Relaxed point defects in Bi4ZnO9 (P2/c)

Each is one defect in a periodic cell, named by the atoms that it adds and removes. Nearby atoms may have rearranged, and its site needn't be the most stable one. Unless it was free, the lattice is the bulk crystal's, which may come from another functional.

One O vacancy (Bi32O71Zn8), relaxed in r2SCAN:
111
Lattice="0 11.3789 0 -6.9498 -5.6894 8.675 16.1662 11.3789 0.2065" pbc="T T T"
O 5.567 14.511 0.122
O 5.671 8.764 0.206
O 13.682 14.517 0.213
Bi 1.234 1.042 0.561
Bi 9.307 6.752 0.642
Bi 1.187 6.993 0.581
O 5.492 5.768 0.734
Bi 9.308 12.44 0.672
O 0.271 10.509 0.947
O 5.513 11.361 0.873
O 13.646 11.375 0.933
O 13.574 17.114 0.916
O 0.19 5.064 1.017
O 8.305 10.542 1.079
O 8.266 16.261 1.112
Bi 3.975 4.099 1.339
Bi 4.099 9.769 1.408
Bi 12.107 9.803 1.436
Bi 12.116 15.504 1.467
O -0.032 2.153 1.763
O 8.054 7.839 1.889
O -0.253 7.968 1.913
O 8.029 13.544 1.875
O 2.367 11.654 2.178
O 2.228 5.979 2.318
Zn 6.34 6.911 2.258
O 10.397 11.713 2.321
Zn 6.348 12.605 2.295
O 10.415 17.381 2.284
Zn 14.441 12.6 2.353
Zn 14.362 18.245 2.422
O 4.631 7.817 2.639
O 4.654 13.538 2.652
O 12.766 13.546 2.785
O 12.723 19.276 2.803
Bi 0.59 4.202 3.049
Bi 0.503 9.701 3.07
Bi 8.664 9.749 3.15
Bi 8.658 15.472 3.188
O 4.438 4.874 3.434
O 4.425 10.518 3.412
O -1.014 -0.085 3.539
O 12.503 16.278 3.526
O 12.401 10.556 3.558
O -0.952 5.705 3.666
O 7.158 5.724 3.708
O 7.17 11.382 3.704
Bi 3.39 12.432 3.85
Bi 3.369 6.716 3.89
Bi 11.477 12.469 3.992
Bi 11.45 18.139 3.973
O 2.125 2.608 4.407
O -0.931 3.113 4.39
O 7.11 8.781 4.41
O 7.11 14.493 4.421
O 2.106 8.252 4.479
O 10.145 8.267 4.525
O 10.172 13.975 4.515
O -0.933 8.8 4.553
Bi -2.324 -1.114 4.852
Bi -2.283 4.584 4.922
Bi 5.838 4.639 4.989
Bi 5.848 10.315 4.991
O 2.056 5.635 5.192
O 2.093 11.402 5.165
O 10.084 17.057 5.219
O -3.217 0.794 5.328
O -3.308 6.49 5.323
O 10.181 11.401 5.309
O 4.798 6.504 5.442
O 4.834 12.184 5.377
Bi 0.612 1.704 5.688
Bi 0.56 7.268 5.73
Bi 8.622 7.316 5.833
Bi 8.641 12.947 5.819
O -3.582 -2.206 6.073
O -3.59 3.525 6.077
O 4.575 3.525 6.212
O 4.562 9.225 6.207
Zn -5.202 -1.181 6.573
O -1.303 -0.312 6.629
Zn 2.9 4.482 6.624
O -1.198 5.354 6.599
O 6.959 5.376 6.632
Zn 2.869 10.18 6.579
O 6.932 11.053 6.642
Zn 10.938 15.902 6.614
O 1.209 3.516 7.001
O 1.165 9.241 6.976
O 9.292 9.226 7.148
O 9.335 14.866 7.155
Bi -2.688 1.22 7.419
Bi -2.915 7.281 7.371
Bi 5.172 7.322 7.497
Bi 5.188 12.992 7.481
O 0.912 0.815 7.787
O 0.911 6.509 7.821
O 9.012 12.17 7.848
O -4.41 5.688 7.905
O 9.023 6.501 7.888
O -4.215 -0.112 7.989
O 3.671 11.364 8.036
O 3.703 5.672 8.073
Bi -0.084 4.614 8.231
Bi -0.065 10.304 8.24
Bi 8.021 10.358 8.342
Bi 8.019 15.999 8.309
O -4.42 -3.113 8.698
O 3.614 8.282 8.736
O 3.651 2.585 8.764
O 6.662 14.505 8.782
